Relaxed surfaces of MoZn7 (Fm-3m)

Miller indices refer to the conventional cell with roughly a = 7.7 Å. A slab's termination, or an adsorbate's site, needn't be the most stable one. Unless it was free, the lattice is the bulk crystal's, which may come from another functional.

A (111) slab (3 Mo and 21 Zn atoms), relaxed in r2SCAN with the first 8 atoms held:
24
Lattice="5.447 0 0 -2.7235 4.7172 0 0 0 25.6986" pbc="T T F"
Zn 0 1.572 11.737
Zn 2.723 1.572 11.737
Zn -1.362 3.931 11.737
Zn 1.362 3.931 11.737
Zn 1.362 0.786 13.961
Zn 4.085 0.786 13.961
Mo 0 3.145 13.961
Zn 2.723 3.145 13.961
Zn 0 3.145 7.08
Zn 1.407 0.812 7.317
Zn 4.04 0.812 7.317
Zn 2.723 3.093 7.317
Mo 0 0 9.471
Zn -1.352 2.364 9.539
Zn 1.352 2.364 9.539
Zn 0 4.706 9.539
Zn -1.346 2.368 16.169
Zn 1.346 2.368 16.169
Zn 0 4.699 16.169
Zn 0 0 16.782
Mo 2.723 1.572 18.246
Zn 0 1.645 18.723
Zn -1.299 3.895 18.723
Zn 1.299 3.895 18.723

A (100) slab (3 Mo and 21 Zn atoms), relaxed in r2SCAN:
24
Lattice="5.447 0 0 0 5.447 0 0 0 26.1348" pbc="T T F"
Zn 4.151 1.469 7.625
Zn 1.622 4.003 7.621
Zn 4.151 3.999 7.609
Zn 2.795 0.077 9.292
Zn 0.233 2.644 9.29
Mo 0.111 5.406 9.287
Zn 1.507 1.356 11.138
Zn 4.18 1.367 11.13
Zn 1.515 4.033 11.131
Zn 4.172 4.022 11.078
Zn 0.127 2.697 13.06
Mo 2.858 2.697 13.06
Zn 0.08 5.42 13.06
Zn 2.825 5.42 13.06
Zn 1.515 1.361 14.989
Zn 4.172 1.372 15.041
Zn 1.507 4.037 14.981
Zn 4.18 4.027 14.989
Zn 0.233 2.75 16.829
Zn 2.795 5.316 16.827
Mo 0.111 5.435 16.832
Zn 1.622 1.39 18.498
Zn 4.151 1.395 18.51
Zn 4.151 3.924 18.494

A (311) slab (5 Mo and 35 Zn atoms), relaxed in r2SCAN with the first 12 atoms held:
40
Lattice="5.447 0 0 -2.7235 9.0328 0 0 0 26.193" pbc="T T F"
Zn 0 2.463 11.935
Zn 2.723 2.463 11.935
Zn -1.362 6.98 11.935
Zn 1.362 6.98 11.935
Zn 1.362 0.411 13.097
Zn 4.085 0.411 13.097
Mo 0 4.927 13.097
Zn 2.723 4.927 13.097
Zn 1.362 2.874 14.258
Zn 4.085 2.874 14.258
Zn 0 7.39 14.258
Zn 2.723 7.39 14.258
Zn 0.009 1.479 7.415
Zn -1.298 6.058 7.643
Zn 1.281 6.063 7.653
Zn -0.003 3.914 8.314
Mo 2.719 4.127 8.609
Zn -1.325 8.527 8.568
Zn 1.336 8.535 8.566
Zn 1.399 2.025 9.607
Zn 4.047 2.026 9.603
Zn 2.723 6.553 9.752
Zn 1.3 4.576 10.75
Zn -1.305 4.575 10.75
Zn 0.002 8.978 10.804
Mo 2.725 9.017 10.813
Zn 0 0.852 15.356
Mo 2.725 0.853 15.448
Zn -1.311 5.297 15.42
Zn 1.31 5.297 15.42
Zn 2.725 3.331 16.463
Zn -1.318 7.842 16.584
Zn 1.32 7.842 16.586
Zn 1.284 1.381 17.59
Zn 4.165 1.381 17.592
Mo 2.723 5.786 17.578
Zn 0 5.975 17.857
Zn 1.303 3.881 18.585
Zn 4.139 3.884 18.59
Zn 2.726 8.105 18.757

A (110) slab (4 Mo and 28 Zn atoms), relaxed in r2SCAN with the first 12 atoms held:
32
Lattice="5.447 0 0 0 7.7032 0 0 0 25.474" pbc="T T F"
Zn 0 0 11.375
Zn 2.723 0 11.375
Zn 0 3.852 11.375
Mo 2.723 3.852 11.375
Zn 1.362 1.926 12.737
Zn 4.085 1.926 12.737
Zn 1.362 5.777 12.737
Zn 4.085 5.777 12.737
Mo 0 0 14.099
Zn 2.723 0 14.099
Zn 0 3.852 14.099
Zn 2.723 3.852 14.099
Zn 0 5.691 7.408
Zn 1.371 1.822 7.454
Zn 4.076 1.822 7.454
Zn 2.723 7.494 8.471
Zn 2.723 3.702 8.692
Mo 0 0.057 8.774
Zn 1.353 5.705 9.922
Zn 4.094 5.705 9.922
Zn 1.331 1.956 10.078
Zn 4.116 1.956 10.078
Zn 1.393 5.808 15.395
Zn 4.054 5.808 15.395
Zn 1.37 1.853 15.552
Zn 4.077 1.853 15.552
Mo 2.723 3.908 16.7
Zn 0 7.554 16.782
Zn 0 3.643 17.003
Zn 1.353 5.673 18.02
Zn 4.094 5.673 18.02
Zn 2.723 1.839 18.066

A (211) slab (7 Mo and 49 Zn atoms), relaxed in r2SCAN with the first 20 atoms held:
56
Lattice="5.447 0 0 0 13.3423 0 0 0 25.5869" pbc="T T F"
Zn 0 2.224 11.221
Zn 2.723 2.224 11.221
Zn 0 8.895 11.221
Mo 2.723 8.895 11.221
Zn 1.362 0 12.007
Zn 4.085 0 12.007
Zn 1.362 6.671 12.007
Zn 4.085 6.671 12.007
Mo 0 4.447 12.793
Zn 2.723 4.447 12.793
Zn 0 11.119 12.793
Zn 2.723 11.119 12.793
Zn 1.362 2.224 13.58
Zn 4.085 2.224 13.58
Zn 1.362 8.895 13.58
Zn 4.085 8.895 13.58
Zn 0 0 14.366
Mo 2.723 0 14.366
Zn 0 6.671 14.366
Zn 2.723 6.671 14.366
Zn 4.175 12.959 7.564
Zn 1.25 6.374 7.662
Zn 4.172 6.375 7.659
Zn 5.44 4.165 8.05
Zn 2.701 10.848 8.037
Zn 0.066 10.953 8.224
Mo 2.718 4.343 8.283
Zn 4.079 2.079 8.719
Zn 1.359 2.082 8.759
Zn 1.284 8.753 8.91
Zn 4.159 8.764 8.898
Zn 2.659 13.316 9.628
Mo 5.443 13.3 9.711
Zn 2.721 6.644 9.763
Zn 1.317 4.48 10.45
Zn 4.126 4.476 10.449
Zn 1.39 11.127 10.475
Zn 4.064 11.108 10.48
Zn 1.317 4.415 15.137
Zn 4.126 4.419 15.138
Zn 1.39 11.11 15.112
Zn 4.064 11.129 15.107
Zn 2.721 2.251 15.824
Mo 5.443 8.937 15.876
Zn 2.659 8.921 15.959
Zn 1.284 0.142 16.677
Zn 4.159 0.131 16.689
Zn 1.359 6.813 16.828
Zn 4.079 6.816 16.868
Mo 2.718 4.552 17.304
Zn 0.066 11.284 17.363
Zn 5.44 4.73 17.537
Zn 2.701 11.389 17.549
Zn 1.25 2.521 17.925
Zn 4.172 2.52 17.928
Zn 4.175 9.278 18.023

A (221) slab (8 Mo and 56 Zn atoms), relaxed in r2SCAN with the first 28 atoms held:
64
Lattice="5.447 0 0 0 16.3409 0 0 0 26.1348" pbc="T T F"
Zn 1.362 6.809 11.142
Zn 4.085 6.809 11.142
Zn 1.362 14.979 11.142
Zn 4.085 14.979 11.142
Zn 0 0.908 11.784
Zn 2.723 0.908 11.784
Mo 0 9.078 11.784
Zn 2.723 9.078 11.784
Zn 1.362 3.177 12.425
Zn 4.085 3.177 12.425
Zn 1.362 11.348 12.425
Zn 4.085 11.348 12.425
Zn 0 5.447 13.067
Zn 2.723 5.447 13.067
Zn 0 13.617 13.067
Mo 2.723 13.617 13.067
Zn 1.362 7.717 13.709
Zn 4.085 7.717 13.709
Zn 1.362 15.887 13.709
Zn 4.085 15.887 13.709
Mo 0 1.816 14.351
Zn 2.723 1.816 14.351
Zn 0 9.986 14.351
Zn 2.723 9.986 14.351
Zn 1.362 4.085 14.993
Zn 4.085 4.085 14.993
Zn 1.362 12.256 14.993
Zn 4.085 12.256 14.993
Zn 1.364 1.347 7.457
Zn 4.083 1.347 7.457
Zn 0 3.704 7.664
Zn 2.723 3.559 7.932
Zn 1.312 5.892 8.586
Zn 4.135 5.892 8.586
Zn 2.723 8.201 9.007
Zn 0 13.911 9.039
Zn 2.723 16.126 9.072
Zn 0 8.104 9.232
Mo 0 0.107 9.307
Zn 1.364 2.313 9.925
Zn 4.083 2.313 9.925
Zn 1.4 10.434 9.912
Zn 4.047 10.434 9.912
Zn 0 4.547 10.544
Mo 2.723 4.573 10.46
Zn 2.723 12.659 10.584
Mo 2.723 6.363 15.48
Zn 2.723 14.444 15.607
Zn 0 6.329 15.884
Zn 1.378 0.361 16.169
Zn 4.069 0.361 16.169
Zn 0 14.251 16.16
Zn 1.361 8.531 16.437
Zn 4.086 8.531 16.437
Mo 0 10.909 16.752
Zn 0 2.561 16.879
Zn 2.723 10.787 17.066
Zn 2.723 4.765 17.387
Zn 1.43 12.941 17.859
Zn 4.017 12.941 17.859
Mo 2.723 15.378 18.036
Zn 0 15.237 18.511
Zn 1.343 1.166 18.647
Zn 4.104 1.166 18.647

A (531) slab (8 Mo and 56 Zn atoms), relaxed in r2SCAN with the first 24 atoms held:
64
Lattice="9.4344 0 0 -1.5724 9.3025 0 0 0 24.3456" pbc="T T F"
Zn 0 2.392 10.545
Mo 4.717 2.392 10.545
Zn -0.786 7.043 10.545
Zn 3.931 7.043 10.545
Zn 2.359 3.588 11.196
Zn 7.076 3.588 11.196
Zn 1.572 8.239 11.196
Zn 6.29 8.239 11.196
Zn 0.786 0.133 11.847
Zn 5.503 0.133 11.847
Mo 0 4.784 11.847
Zn 4.717 4.784 11.847
Zn 3.145 1.329 12.498
Zn 7.862 1.329 12.498
Zn 2.359 5.98 12.498
Zn 7.076 5.98 12.498
Zn 0.786 2.525 13.149
Zn 5.503 2.525 13.149
Zn 0 7.176 13.149
Mo 4.717 7.176 13.149
Zn 3.145 3.721 13.8
Zn 7.862 3.721 13.8
Zn 2.359 8.372 13.8
Zn 7.076 8.372 13.8
Zn 2.636 4.376 7.14
Zn 6.036 1.157 7.282
Zn 5.371 5.841 7.44
Zn 0.685 5.987 7.441
Zn 1.404 1.651 7.643
Zn 8.358 2.063 7.943
Zn 3.806 2.323 8.045
Zn 7.857 7.078 7.958
Mo 3.079 6.845 8.062
Zn 0.76 8.338 8.38
Zn 5.512 8.259 8.364
Zn 6.277 3.413 8.602
Zn 8.576 4.672 9.125
Zn 3.099 9.275 9.147
Mo -0.002 0.052 9.271
Zn 3.934 4.646 9.336
Zn 1.551 5.741 9.904
Zn 6.31 5.905 9.893
Zn 7.027 1.132 9.975
Zn 2.366 1.204 9.982
Zn 0.721 4.885 14.413
Zn 5.543 4.892 14.384
Mo 1.565 0.243 14.47
Zn 6.29 0.158 14.625
Zn 3.93 1.497 14.991
Zn 3.281 6.174 15.201
Zn 8.628 1.35 15.307
Mo 6.294 2.623 15.614
Zn 5.741 7.132 15.625
Zn 0.801 7.184 15.588
Zn 1.578 2.539 15.927
Zn 7.964 8.264 16.223
Zn 8.694 3.612 16.492
Zn 3.975 3.785 16.473
Zn 2.741 0.137 16.802
Mo 1.621 5.039 16.815
Zn 6.416 4.849 16.867
Zn 5.216 0.763 17.108
Zn -0.752 6.019 17.284
Zn 2.572 7.418 17.5

A (331) slab (6 Mo and 42 Zn atoms), relaxed in r2SCAN with the first 24 atoms held:
48
Lattice="5.447 0 0 2.7235 11.8714 0 0 0 26.067" pbc="T T F"
Zn 2.723 3.749 10.824
Zn 5.447 3.749 10.824
Zn 4.085 9.685 10.824
Zn 6.809 9.685 10.824
Mo 0 0 11.708
Zn 2.723 0 11.708
Zn 1.362 5.936 11.708
Zn 4.085 5.936 11.708
Zn 1.362 2.187 12.592
Zn 4.085 2.187 12.592
Zn 2.723 8.123 12.592
Zn 5.447 8.123 12.592
Mo 2.723 4.374 13.475
Zn 5.447 4.374 13.475
Zn 4.085 10.309 13.475
Zn 6.809 10.309 13.475
Zn 2.723 0.625 14.359
Zn 5.447 0.625 14.359
Zn 4.085 6.561 14.359
Zn 6.809 6.561 14.359
Zn 1.362 2.812 15.243
Zn 4.085 2.812 15.243
Zn 2.723 8.747 15.243
Mo 5.447 8.747 15.243
Zn 1.408 1.022 7.482
Zn 4.171 1.075 7.454
Zn 5.49 3.289 8.08
Mo 2.758 3.078 8.339
Zn 4.685 9.179 8.353
Zn 1.37 5.429 8.928
Zn 4.103 5.429 8.914
Zn 2.813 11.33 9.098
Zn 2.697 7.55 9.704
Zn 4.066 1.527 10.011
Zn 1.403 1.572 10.027
Mo 5.442 7.477 10.08
Zn 2.672 5.065 16.052
Zn 4.083 10.924 16.051
Zn 6.811 10.916 16.054
Mo 5.444 1.172 16.914
Zn 4.032 7.245 16.958
Zn 6.839 7.201 16.962
Zn 2.726 1.481 17.188
Zn 5.745 3.627 17.512
Zn 5.441 9.476 17.883
Zn 2.71 9.289 18.18
Zn 4.08 11.612 18.611
Zn 6.804 11.623 18.615
